Relaxed structures from a DFT study of the reaction PH2* → PH* + H* (decomposition of an adsorbed fragment; the group's H moves to a surface Si atom that is two bonds from its site, and its P atom bonds to a surface Si atom that is bonded to its site) at the two atoms of one dimer (Si-PH2 and Si-H) on otherwise clean Si(001)-2×1, with one P atom in the nearest like top site that isn't bonded to the site

They can include metastable forms and reference structures, such as a clean host or a free molecule. Learned potentials proposed many of the starting structures, and made any amorphous part.

A slab (H35P2Si111, net moment 1 μB), relaxed in r2SCAN+rVV10 with the first 64 atoms held:
148
Lattice="15.3748 0 0 0 15.3748 0 0 0 25" pbc="T T F"
H 1.922 0.789 6
H 5.766 0.789 6
H 9.609 0.789 6
H 13.453 0.789 6
H 1.922 3.055 6
H 5.766 3.055 6
H 9.609 3.055 6
H 13.453 3.055 6
H 1.922 4.633 6
H 5.766 4.633 6
H 9.609 4.633 6
H 13.453 4.633 6
H 1.922 6.899 6
H 5.766 6.899 6
H 9.609 6.899 6
H 13.453 6.899 6
H 1.922 8.476 6
H 5.766 8.476 6
H 9.609 8.476 6
H 13.453 8.476 6
H 1.922 10.742 6
H 5.766 10.742 6
H 9.609 10.742 6
H 13.453 10.742 6
H 1.922 12.32 6
H 5.766 12.32 6
H 9.609 12.32 6
H 13.453 12.32 6
H 1.922 14.586 6
H 5.766 14.586 6
H 9.609 14.586 6
H 13.453 14.586 6
Si 1.922 1.922 6.968
Si 5.766 1.922 6.968
Si 9.609 1.922 6.968
Si 13.453 1.922 6.968
Si 1.922 5.766 6.968
Si 5.766 5.766 6.968
Si 9.609 5.766 6.968
Si 13.453 5.766 6.968
Si 1.922 9.609 6.968
Si 5.766 9.609 6.968
Si 9.609 9.609 6.968
Si 13.453 9.609 6.968
Si 1.922 13.453 6.968
Si 5.766 13.453 6.968
Si 9.609 13.453 6.968
Si 13.453 13.453 6.968
Si 0 1.922 8.327
Si 3.844 1.922 8.327
Si 7.687 1.922 8.327
Si 11.531 1.922 8.327
Si 0 5.766 8.327
Si 3.844 5.766 8.327
Si 7.687 5.766 8.327
Si 11.531 5.766 8.327
Si 0 9.609 8.327
Si 3.844 9.609 8.327
Si 7.687 9.609 8.327
Si 11.531 9.609 8.327
Si 0 13.453 8.327
Si 3.844 13.453 8.327
Si 7.687 13.453 8.327
Si 11.531 13.453 8.327
Si 3.908 0.001 9.684
Si 7.669 -0.001 9.684
Si 11.589 0 9.688
Si 15.351 0.001 9.691
Si 3.859 3.844 9.682
Si 7.635 3.845 9.682
Si 11.56 3.842 9.675
Si 15.315 3.842 9.68
Si 3.906 7.686 9.682
Si 7.658 7.688 9.676
Si 11.587 7.687 9.681
Si 15.355 7.686 9.687
Si 3.865 11.531 9.687
Si 7.632 11.529 9.688
Si 11.545 11.532 9.687
Si 15.314 11.533 9.68
Si 1.951 0.002 10.941
Si 1.892 3.845 10.941
Si 9.6 3.847 10.93
Si 1.952 7.688 10.94
Si 9.622 7.692 10.925
Si 1.893 11.532 10.939
Si 9.632 15.363 10.948
Si 9.585 11.521 10.959
Si 5.798 0.003 11.146
Si 5.74 3.847 11.13
Si 13.431 3.837 11.137
Si 5.79 7.685 11.144
Si 13.472 7.683 11.142
Si 5.743 11.529 11.147
Si 13.427 11.538 11.136
Si 13.471 0.005 11.156
Si 9.64 1.923 12.243
Si 9.618 5.772 12.228
Si 1.922 1.923 12.27
Si 1.924 5.767 12.269
Si 1.922 9.61 12.268
Si 9.577 9.592 12.265
Si 9.603 13.446 12.283
Si 1.921 13.453 12.266
Si 5.764 1.937 12.547
Si 5.772 5.753 12.55
Si 13.455 5.754 12.545
Si 13.462 9.614 12.537
Si 13.439 1.931 12.569
Si 5.773 9.607 12.555
Si 5.767 13.456 12.554
Si 13.449 13.451 12.559
Si 7.826 2.047 13.748
Si 7.842 5.706 13.737
Si 3.738 1.821 13.806
Si 11.388 1.854 13.804
Si 0.104 2.031 13.806
Si 0.107 5.654 13.804
Si 11.401 5.781 13.754
Si 3.742 5.872 13.804
Si 3.741 9.502 13.799
Si 7.806 9.635 13.798
Si 11.421 9.566 13.762
Si 0.108 9.719 13.803
Si 0.107 13.346 13.805
Si 7.791 13.363 13.817
Si 3.736 13.561 13.801
Si 11.419 13.558 13.819
Si 0.992 0.002 14.538
Si 2.851 3.847 14.545
Si 0.988 7.686 14.535
Si 2.856 11.53 14.536
Si 10.488 11.552 14.544
Si 8.687 0.021 14.57
Si 10.659 3.838 14.841
Si 8.349 7.655 14.994
Si 10.757 7.675 15.002
P 8.346 3.867 15.053
Si 10.907 0.018 15.231
Si 8.277 11.501 15.226
Si 3.218 0.002 15.26
Si 0.625 3.843 15.268
Si 3.214 7.689 15.259
Si 0.632 11.532 15.264
H 11.315 7.681 16.386
H 6.214 7.551 16.718
P 7.579 7.473 17.121
H 7.67 8.871 17.372

A slab (H35P2Si111, net moment 1 μB), relaxed in r2SCAN+rVV10 with the first 64 atoms held:
148
Lattice="15.3748 0 0 0 15.3748 0 0 0 25" pbc="T T F"
H 1.922 0.789 6
H 5.766 0.789 6
H 9.609 0.789 6
H 13.453 0.789 6
H 1.922 3.055 6
H 5.766 3.055 6
H 9.609 3.055 6
H 13.453 3.055 6
H 1.922 4.633 6
H 5.766 4.633 6
H 9.609 4.633 6
H 13.453 4.633 6
H 1.922 6.899 6
H 5.766 6.899 6
H 9.609 6.899 6
H 13.453 6.899 6
H 1.922 8.476 6
H 5.766 8.476 6
H 9.609 8.476 6
H 13.453 8.476 6
H 1.922 10.742 6
H 5.766 10.742 6
H 9.609 10.742 6
H 13.453 10.742 6
H 1.922 12.32 6
H 5.766 12.32 6
H 9.609 12.32 6
H 13.453 12.32 6
H 1.922 14.586 6
H 5.766 14.586 6
H 9.609 14.586 6
H 13.453 14.586 6
Si 1.922 1.922 6.968
Si 5.766 1.922 6.968
Si 9.609 1.922 6.968
Si 13.453 1.922 6.968
Si 1.922 5.766 6.968
Si 5.766 5.766 6.968
Si 9.609 5.766 6.968
Si 13.453 5.766 6.968
Si 1.922 9.609 6.968
Si 5.766 9.609 6.968
Si 9.609 9.609 6.968
Si 13.453 9.609 6.968
Si 1.922 13.453 6.968
Si 5.766 13.453 6.968
Si 9.609 13.453 6.968
Si 13.453 13.453 6.968
Si 0 1.922 8.327
Si 3.844 1.922 8.327
Si 7.687 1.922 8.327
Si 11.531 1.922 8.327
Si 0 5.766 8.327
Si 3.844 5.766 8.327
Si 7.687 5.766 8.327
Si 11.531 5.766 8.327
Si 0 9.609 8.327
Si 3.844 9.609 8.327
Si 7.687 9.609 8.327
Si 11.531 9.609 8.327
Si 0 13.453 8.327
Si 3.844 13.453 8.327
Si 7.687 13.453 8.327
Si 11.531 13.453 8.327
Si 3.869 0.002 9.692
Si 7.628 0 9.685
Si 15.314 -0.001 9.682
Si 3.9 3.842 9.676
Si 7.665 3.844 9.679
Si 11.591 3.845 9.677
Si 15.358 3.844 9.686
Si 3.867 7.685 9.69
Si 7.631 7.686 9.681
Si 11.558 7.689 9.678
Si 15.314 7.687 9.682
Si 3.902 11.533 9.679
Si 7.671 11.532 9.687
Si 11.584 11.53 9.69
Si 15.35 11.531 9.689
Si 11.547 15.372 9.685
Si 1.894 0 10.941
Si 1.952 3.843 10.942
Si 9.634 3.852 10.928
Si 1.894 7.687 10.941
Si 9.592 7.694 10.927
Si 1.949 11.531 10.939
Si 9.583 15.369 10.948
Si 9.63 11.527 10.961
Si 5.781 3.838 11.128
Si 13.474 3.846 11.136
Si 5.751 7.677 11.147
Si 13.43 7.691 11.142
Si 5.789 11.539 11.134
Si 13.425 15.369 11.14
Si 5.75 0.011 11.157
Si 13.471 11.527 11.151
Si 9.587 1.931 12.237
Si 9.617 5.774 12.231
Si 1.926 1.921 12.27
Si 1.924 5.766 12.27
Si 1.918 9.61 12.267
Si 9.633 9.597 12.266
Si 1.92 13.453 12.267
Si 9.604 13.453 12.29
Si 13.463 1.923 12.538
Si 13.452 5.761 12.545
Si 5.752 9.614 12.532
Si 5.783 1.942 12.568
Si 5.773 5.742 12.55
Si 13.437 9.606 12.565
Si 5.765 13.455 12.555
Si 13.448 13.453 12.559
Si 7.842 5.688 13.742
Si 0.109 1.812 13.805
Si 7.847 1.949 13.782
Si 11.413 1.949 13.754
Si 3.743 2.033 13.807
Si 3.743 5.652 13.806
Si 11.398 5.78 13.758
Si 0.104 5.872 13.801
Si 0.101 9.501 13.801
Si 7.786 9.549 13.757
Si 3.734 9.72 13.801
Si 11.396 9.653 13.81
Si 3.735 13.347 13.803
Si 11.422 13.343 13.826
Si 0.106 13.558 13.804
Si 7.783 13.587 13.826
Si 2.857 0.004 14.539
Si 0.987 3.844 14.538
Si 2.859 7.685 14.532
Si 0.99 11.528 14.538
Si 8.701 11.559 14.549
Si 10.493 15.348 14.554
Si 10.613 3.857 14.872
P 8.308 3.841 15.041
Si 8.408 7.628 15.003
Si 10.814 7.695 14.991
Si 8.278 0.08 15.218
Si 10.914 11.503 15.231
Si 3.209 3.844 15.265
Si 0.636 7.687 15.256
Si 3.215 11.533 15.264
Si 0.631 15.372 15.263
H 11.333 7.661 16.39
H 6.283 7.784 16.766
P 7.629 7.499 17.132
H 7.923 8.859 17.425

A slab (H35P2Si111, net moment 1 μB), relaxed in r2SCAN+rVV10 with the first 64 atoms held:
148
Lattice="15.3748 0 0 0 15.3748 0 0 0 25" pbc="T T F"
H 1.922 0.789 6
H 5.766 0.789 6
H 9.609 0.789 6
H 13.453 0.789 6
H 1.922 3.055 6
H 5.766 3.055 6
H 9.609 3.055 6
H 13.453 3.055 6
H 1.922 4.633 6
H 5.766 4.633 6
H 9.609 4.633 6
H 13.453 4.633 6
H 1.922 6.899 6
H 5.766 6.899 6
H 9.609 6.899 6
H 13.453 6.899 6
H 1.922 8.476 6
H 5.766 8.476 6
H 9.609 8.476 6
H 13.453 8.476 6
H 1.922 10.742 6
H 5.766 10.742 6
H 9.609 10.742 6
H 13.453 10.742 6
H 1.922 12.32 6
H 5.766 12.32 6
H 9.609 12.32 6
H 13.453 12.32 6
H 1.922 14.586 6
H 5.766 14.586 6
H 9.609 14.586 6
H 13.453 14.586 6
Si 1.922 1.922 6.968
Si 5.766 1.922 6.968
Si 9.609 1.922 6.968
Si 13.453 1.922 6.968
Si 1.922 5.766 6.968
Si 5.766 5.766 6.968
Si 9.609 5.766 6.968
Si 13.453 5.766 6.968
Si 1.922 9.609 6.968
Si 5.766 9.609 6.968
Si 9.609 9.609 6.968
Si 13.453 9.609 6.968
Si 1.922 13.453 6.968
Si 5.766 13.453 6.968
Si 9.609 13.453 6.968
Si 13.453 13.453 6.968
Si 0 1.922 8.327
Si 3.844 1.922 8.327
Si 7.687 1.922 8.327
Si 11.531 1.922 8.327
Si 0 5.766 8.327
Si 3.844 5.766 8.327
Si 7.687 5.766 8.327
Si 11.531 5.766 8.327
Si 0 9.609 8.327
Si 3.844 9.609 8.327
Si 7.687 9.609 8.327
Si 11.531 9.609 8.327
Si 0 13.453 8.327
Si 3.844 13.453 8.327
Si 7.687 13.453 8.327
Si 11.531 13.453 8.327
Si 3.878 -0.001 9.705
Si 15.307 0 9.686
Si 3.893 3.847 9.681
Si 7.654 3.849 9.683
Si 15.341 3.845 9.691
Si 11.557 3.854 9.7
Si 3.866 7.676 9.679
Si 7.64 7.683 9.676
Si 11.588 7.672 9.656
Si 15.33 7.683 9.675
Si 3.893 11.539 9.665
Si 7.668 11.536 9.674
Si 11.602 11.547 9.669
Si 15.358 11.534 9.684
Si 7.645 15.37 9.708
Si 11.524 15.364 9.712
Si 1.892 0.003 10.941
Si 1.94 3.843 10.941
Si 9.629 7.648 10.883
Si 1.903 7.685 10.942
Si 1.952 11.533 10.939
Si 9.645 11.58 10.909
Si 9.591 3.876 10.975
Si 9.572 15.335 11.031
Si 13.453 3.849 11.15
Si 5.777 3.854 11.138
Si 5.745 7.655 11.125
Si 13.451 7.675 11.125
Si 13.481 11.538 11.136
Si 5.772 11.552 11.103
Si 5.768 -0.001 11.185
Si 13.417 0.001 11.151
Si 9.738 9.605 12.071
Si 1.912 1.923 12.272
Si 9.588 1.937 12.266
Si 1.914 5.764 12.269
Si 9.569 5.813 12.307
Si 1.947 9.61 12.265
Si 1.913 13.454 12.266
Si 5.735 9.609 12.445
Si 9.558 13.394 12.391
Si 13.5 9.602 12.512
Si 13.434 1.93 12.561
Si 5.762 1.956 12.569
Si 5.775 5.755 12.584
Si 13.431 5.77 12.561
Si 5.766 13.425 12.586
Si 13.45 13.449 12.563
Si 7.874 9.576 13.389
Si 11.453 9.597 13.684
Si 0.094 1.816 13.808
Si 3.727 2.04 13.812
Si 7.816 2.046 13.788
Si 11.377 1.961 13.783
Si 3.729 5.65 13.804
Si 11.374 5.793 13.793
Si 0.096 5.877 13.804
Si 0.129 9.5 13.791
Si 3.768 9.717 13.8
Si 3.723 13.341 13.801
Si 11.429 13.404 13.843
Si 0.106 13.56 13.809
Si 7.802 5.787 13.884
Si 7.74 13.322 13.95
Si 2.852 0.003 14.538
Si 0.977 3.846 14.541
Si 2.867 7.689 14.529
Si 0.999 11.53 14.537
Si 10.701 0.001 14.849
Si 8.41 0.022 14.875
Si 8.394 7.925 14.948
Si 10.78 11.44 14.94
Si 10.642 3.878 14.968
Si 10.787 7.748 14.961
Si 8.398 11.2 14.972
P 8.307 3.884 15.108
Si 0.628 0.002 15.264
Si 3.197 3.848 15.274
Si 0.643 7.692 15.257
Si 3.224 11.527 15.264
H 6.448 9.573 16.232
H 11.108 3.868 16.383
H 11.327 7.802 16.351
P 7.824 9.553 16.621

A slab (H35P2Si111, net moment 1 μB), relaxed in r2SCAN+rVV10 with the first 64 atoms held:
148
Lattice="15.3748 0 0 0 15.3748 0 0 0 25" pbc="T T F"
H 1.922 0.789 6
H 5.766 0.789 6
H 9.609 0.789 6
H 13.453 0.789 6
H 1.922 3.055 6
H 5.766 3.055 6
H 9.609 3.055 6
H 13.453 3.055 6
H 1.922 4.633 6
H 5.766 4.633 6
H 9.609 4.633 6
H 13.453 4.633 6
H 1.922 6.899 6
H 5.766 6.899 6
H 9.609 6.899 6
H 13.453 6.899 6
H 1.922 8.476 6
H 5.766 8.476 6
H 9.609 8.476 6
H 13.453 8.476 6
H 1.922 10.742 6
H 5.766 10.742 6
H 9.609 10.742 6
H 13.453 10.742 6
H 1.922 12.32 6
H 5.766 12.32 6
H 9.609 12.32 6
H 13.453 12.32 6
H 1.922 14.586 6
H 5.766 14.586 6
H 9.609 14.586 6
H 13.453 14.586 6
Si 1.922 1.922 6.968
Si 5.766 1.922 6.968
Si 9.609 1.922 6.968
Si 13.453 1.922 6.968
Si 1.922 5.766 6.968
Si 5.766 5.766 6.968
Si 9.609 5.766 6.968
Si 13.453 5.766 6.968
Si 1.922 9.609 6.968
Si 5.766 9.609 6.968
Si 9.609 9.609 6.968
Si 13.453 9.609 6.968
Si 1.922 13.453 6.968
Si 5.766 13.453 6.968
Si 9.609 13.453 6.968
Si 13.453 13.453 6.968
Si 0 1.922 8.327
Si 3.844 1.922 8.327
Si 7.687 1.922 8.327
Si 11.531 1.922 8.327
Si 0 5.766 8.327
Si 3.844 5.766 8.327
Si 7.687 5.766 8.327
Si 11.531 5.766 8.327
Si 0 9.609 8.327
Si 3.844 9.609 8.327
Si 7.687 9.609 8.327
Si 11.531 9.609 8.327
Si 0 13.453 8.327
Si 3.844 13.453 8.327
Si 7.687 13.453 8.327
Si 11.531 13.453 8.327
Si 3.876 0.003 9.695
Si 7.645 0 9.693
Si 11.552 -0.001 9.686
Si 15.318 0.002 9.681
Si 3.886 3.841 9.664
Si 7.667 3.848 9.678
Si 11.579 3.848 9.682
Si 15.357 3.841 9.681
Si 3.869 7.684 9.69
Si 7.634 7.686 9.682
Si 11.56 7.687 9.678
Si 15.321 7.686 9.676
Si 3.896 11.534 9.673
Si 7.679 11.528 9.694
Si 11.561 11.528 9.702
Si 15.351 11.534 9.684
Si 1.898 0.002 10.939
Si 1.947 3.842 10.941
Si 1.896 7.686 10.94
Si 9.596 7.694 10.932
Si 1.946 11.532 10.938
Si 9.624 3.875 10.951
Si 9.617 11.508 11.011
Si 9.6 15.362 10.965
Si 13.432 0.004 11.139
Si 5.766 3.833 11.097
Si 13.476 3.835 11.124
Si 5.753 7.677 11.148
Si 13.439 7.682 11.129
Si 5.779 11.54 11.117
Si 13.469 11.54 11.135
Si 5.762 0.01 11.16
Si 9.615 1.937 12.233
Si 1.923 1.921 12.27
Si 1.92 5.764 12.268
Si 9.611 5.81 12.273
Si 1.92 9.61 12.264
Si 9.606 9.555 12.318
Si 9.606 13.45 12.318
Si 1.921 13.454 12.264
Si 13.452 1.929 12.548
Si 5.753 5.718 12.521
Si 13.458 5.746 12.524
Si 5.744 9.627 12.519
Si 13.472 9.614 12.524
Si 5.752 13.448 12.548
Si 5.767 1.956 12.553
Si 13.464 13.46 12.551
Si 7.837 2.045 13.747
Si 7.794 5.666 13.744
Si 0.105 1.813 13.803
Si 3.738 2.04 13.808
Si 11.395 1.956 13.759
Si 3.74 5.647 13.798
Si 11.422 5.765 13.757
Si 0.1 5.87 13.796
Si 0.107 9.498 13.798
Si 7.749 9.562 13.777
Si 11.457 9.574 13.775
Si 3.736 9.722 13.793
Si 3.73 13.343 13.8
Si 7.769 13.47 13.809
Si 11.44 13.455 13.81
Si 0.112 13.563 13.802
Si 2.861 0.005 14.534
Si 0.985 3.844 14.535
Si 2.87 7.684 14.522
Si 0.988 11.528 14.533
Si 10.741 0.027 14.887
Si 8.424 0.072 14.89
Si 10.658 3.865 14.937
Si 8.452 11.507 14.892
Si 10.768 11.506 14.899
P 8.321 3.862 15.068
Si 7.876 7.608 15.055
Si 11.382 7.662 15.128
Si 0.637 0.001 15.261
Si 3.206 3.847 15.269
Si 0.642 7.683 15.252
Si 3.212 11.529 15.261
H 12.596 7.646 16.004
H 11.11 3.864 16.358
P 9.582 7.797 16.514
H 9.592 6.422 16.892

A slab (H35P2Si111, net moment 1 μB), relaxed in r2SCAN+rVV10 with the first 64 atoms held:
148
Lattice="15.3748 0 0 0 15.3748 0 0 0 25" pbc="T T F"
H 1.922 0.789 6
H 5.766 0.789 6
H 9.609 0.789 6
H 13.453 0.789 6
H 1.922 3.055 6
H 5.766 3.055 6
H 9.609 3.055 6
H 13.453 3.055 6
H 1.922 4.633 6
H 5.766 4.633 6
H 9.609 4.633 6
H 13.453 4.633 6
H 1.922 6.899 6
H 5.766 6.899 6
H 9.609 6.899 6
H 13.453 6.899 6
H 1.922 8.476 6
H 5.766 8.476 6
H 9.609 8.476 6
H 13.453 8.476 6
H 1.922 10.742 6
H 5.766 10.742 6
H 9.609 10.742 6
H 13.453 10.742 6
H 1.922 12.32 6
H 5.766 12.32 6
H 9.609 12.32 6
H 13.453 12.32 6
H 1.922 14.586 6
H 5.766 14.586 6
H 9.609 14.586 6
H 13.453 14.586 6
Si 1.922 1.922 6.968
Si 5.766 1.922 6.968
Si 9.609 1.922 6.968
Si 13.453 1.922 6.968
Si 1.922 5.766 6.968
Si 5.766 5.766 6.968
Si 9.609 5.766 6.968
Si 13.453 5.766 6.968
Si 1.922 9.609 6.968
Si 5.766 9.609 6.968
Si 9.609 9.609 6.968
Si 13.453 9.609 6.968
Si 1.922 13.453 6.968
Si 5.766 13.453 6.968
Si 9.609 13.453 6.968
Si 13.453 13.453 6.968
Si 0 1.922 8.327
Si 3.844 1.922 8.327
Si 7.687 1.922 8.327
Si 11.531 1.922 8.327
Si 0 5.766 8.327
Si 3.844 5.766 8.327
Si 7.687 5.766 8.327
Si 11.531 5.766 8.327
Si 0 9.609 8.327
Si 3.844 9.609 8.327
Si 7.687 9.609 8.327
Si 11.531 9.609 8.327
Si 0 13.453 8.327
Si 3.844 13.453 8.327
Si 7.687 13.453 8.327
Si 11.531 13.453 8.327
Si 3.876 -0.001 9.704
Si 15.308 0 9.686
Si 3.897 3.846 9.683
Si 7.654 3.848 9.684
Si 15.342 3.845 9.692
Si 11.56 3.854 9.699
Si 3.865 7.676 9.678
Si 7.641 7.683 9.678
Si 11.587 7.672 9.657
Si 15.328 7.683 9.676
Si 3.897 11.54 9.667
Si 7.671 11.536 9.676
Si 11.607 11.546 9.665
Si 15.362 11.534 9.684
Si 7.635 15.37 9.704
Si 11.52 15.364 9.711
Si 1.891 0.002 10.942
Si 1.941 3.842 10.942
Si 9.629 7.65 10.888
Si 1.903 7.685 10.941
Si 1.955 11.534 10.94
Si 9.654 11.579 10.904
Si 9.595 3.882 10.972
Si 9.562 15.341 11.023
Si 13.414 0.001 11.147
Si 5.78 3.848 11.144
Si 5.744 7.653 11.123
Si 13.448 7.674 11.128
Si 13.484 11.536 11.135
Si 5.776 11.556 11.108
Si 13.454 3.849 11.15
Si 5.761 15.373 11.185
Si 9.737 9.609 12.076
Si 1.913 1.922 12.273
Si 9.565 1.944 12.261
Si 1.912 5.765 12.269
Si 9.566 5.814 12.31
Si 1.947 9.61 12.264
Si 1.917 13.455 12.269
Si 5.734 9.608 12.441
Si 9.54 13.396 12.379
Si 13.499 9.602 12.515
Si 5.772 1.948 12.576
Si 13.435 1.926 12.557
Si 5.773 5.754 12.582
Si 13.428 5.768 12.566
Si 5.775 13.431 12.592
Si 13.452 13.451 12.558
Si 7.869 9.582 13.39
Si 11.453 9.592 13.691
Si 0.094 1.816 13.809
Si 3.73 2.036 13.809
Si 7.823 1.982 13.81
Si 11.374 1.972 13.776
Si 3.729 5.649 13.803
Si 11.368 5.787 13.8
Si 0.095 5.877 13.805
Si 0.131 9.5 13.791
Si 3.768 9.715 13.798
Si 3.73 13.342 13.803
Si 11.429 13.384 13.836
Si 0.106 13.559 13.811
Si 7.796 5.78 13.885
Si 7.751 13.387 13.96
Si 2.861 0.001 14.545
Si 0.977 3.846 14.541
Si 2.868 7.688 14.528
Si 1.001 11.529 14.537
Si 10.46 15.361 14.577
Si 8.384 7.927 14.947
Si 10.741 11.435 14.929
Si 10.612 3.873 14.972
Si 10.777 7.743 14.966
Si 8.358 11.226 14.963
Si 8.254 0.034 15.144
P 8.286 3.867 15.098
Si 0.634 0.001 15.26
Si 3.197 3.844 15.269
Si 0.645 7.692 15.257
Si 3.226 11.526 15.262
H 6.434 9.572 16.232
H 11.096 3.846 16.38
H 11.317 7.799 16.356
P 7.812 9.563 16.614

A slab (H35P2Si111, net moment 1 μB), relaxed in r2SCAN+rVV10 with the first 64 atoms held:
148
Lattice="15.3748 0 0 0 15.3748 0 0 0 25" pbc="T T F"
H 1.922 0.789 6
H 5.766 0.789 6
H 9.609 0.789 6
H 13.453 0.789 6
H 1.922 3.055 6
H 5.766 3.055 6
H 9.609 3.055 6
H 13.453 3.055 6
H 1.922 4.633 6
H 5.766 4.633 6
H 9.609 4.633 6
H 13.453 4.633 6
H 1.922 6.899 6
H 5.766 6.899 6
H 9.609 6.899 6
H 13.453 6.899 6
H 1.922 8.476 6
H 5.766 8.476 6
H 9.609 8.476 6
H 13.453 8.476 6
H 1.922 10.742 6
H 5.766 10.742 6
H 9.609 10.742 6
H 13.453 10.742 6
H 1.922 12.32 6
H 5.766 12.32 6
H 9.609 12.32 6
H 13.453 12.32 6
H 1.922 14.586 6
H 5.766 14.586 6
H 9.609 14.586 6
H 13.453 14.586 6
Si 1.922 1.922 6.968
Si 5.766 1.922 6.968
Si 9.609 1.922 6.968
Si 13.453 1.922 6.968
Si 1.922 5.766 6.968
Si 5.766 5.766 6.968
Si 9.609 5.766 6.968
Si 13.453 5.766 6.968
Si 1.922 9.609 6.968
Si 5.766 9.609 6.968
Si 9.609 9.609 6.968
Si 13.453 9.609 6.968
Si 1.922 13.453 6.968
Si 5.766 13.453 6.968
Si 9.609 13.453 6.968
Si 13.453 13.453 6.968
Si 0 1.922 8.327
Si 3.844 1.922 8.327
Si 7.687 1.922 8.327
Si 11.531 1.922 8.327
Si 0 5.766 8.327
Si 3.844 5.766 8.327
Si 7.687 5.766 8.327
Si 11.531 5.766 8.327
Si 0 9.609 8.327
Si 3.844 9.609 8.327
Si 7.687 9.609 8.327
Si 11.531 9.609 8.327
Si 0 13.453 8.327
Si 3.844 13.453 8.327
Si 7.687 13.453 8.327
Si 11.531 13.453 8.327
Si 3.871 0.003 9.693
Si 7.63 0.001 9.686
Si 15.314 -0.001 9.682
Si 3.893 3.839 9.668
Si 7.669 3.847 9.681
Si 11.584 3.849 9.68
Si 15.361 3.841 9.68
Si 3.865 7.684 9.689
Si 7.63 7.687 9.683
Si 11.553 7.689 9.683
Si 15.313 7.687 9.681
Si 3.901 11.535 9.675
Si 7.683 11.529 9.694
Si 11.578 11.527 9.695
Si 15.355 11.534 9.684
Si 11.549 15.373 9.684
Si 1.895 0 10.94
Si 1.95 3.842 10.941
Si 9.632 3.882 10.949
Si 1.892 7.686 10.941
Si 9.586 7.702 10.94
Si 1.95 11.532 10.937
Si 9.586 15.372 10.947
Si 9.636 11.507 10.993
Si 5.772 3.824 11.108
Si 13.48 3.837 11.121
Si 5.748 7.675 11.147
Si 13.429 7.687 11.14
Si 5.787 11.546 11.123
Si 13.478 11.536 11.137
Si 13.425 15.37 11.139
Si 5.752 0.009 11.16
Si 9.586 1.942 12.228
Si 1.923 1.921 12.269
Si 1.919 5.764 12.268
Si 9.614 5.813 12.278
Si 1.918 9.61 12.264
Si 9.631 9.57 12.326
Si 1.92 13.453 12.265
Si 9.604 13.456 12.293
Si 13.458 1.924 12.535
Si 5.752 5.717 12.522
Si 13.453 5.743 12.527
Si 5.739 9.626 12.515
Si 13.451 9.62 12.541
Si 5.782 1.943 12.568
Si 5.766 13.453 12.557
Si 13.448 13.453 12.557
Si 11.401 1.962 13.743
Si 7.794 5.653 13.74
Si 0.104 1.811 13.802
Si 3.741 2.033 13.806
Si 7.852 1.951 13.78
Si 3.739 5.644 13.799
Si 11.421 5.766 13.768
Si 0.097 5.868 13.796
Si 0.101 9.501 13.797
Si 7.739 9.555 13.78
Si 3.733 9.722 13.795
Si 11.44 9.651 13.819
Si 3.734 13.345 13.802
Si 11.424 13.343 13.829
Si 0.106 13.557 13.802
Si 7.786 13.579 13.827
Si 2.853 0.002 14.534
Si 0.984 3.842 14.534
Si 2.867 7.682 14.521
Si 0.991 11.527 14.535
Si 10.49 15.351 14.541
Si 8.69 11.548 14.57
Si 10.63 3.856 14.937
P 8.303 3.835 15.052
Si 7.901 7.601 15.056
Si 11.395 7.689 15.116
Si 8.28 0.079 15.216
Si 0.64 7.684 15.247
Si 10.91 11.501 15.227
Si 3.206 3.842 15.266
Si 3.215 11.53 15.263
Si 0.629 15.372 15.26
H 12.607 7.659 15.994
H 11.097 3.826 16.352
P 9.602 7.791 16.517
H 9.609 6.411 16.874
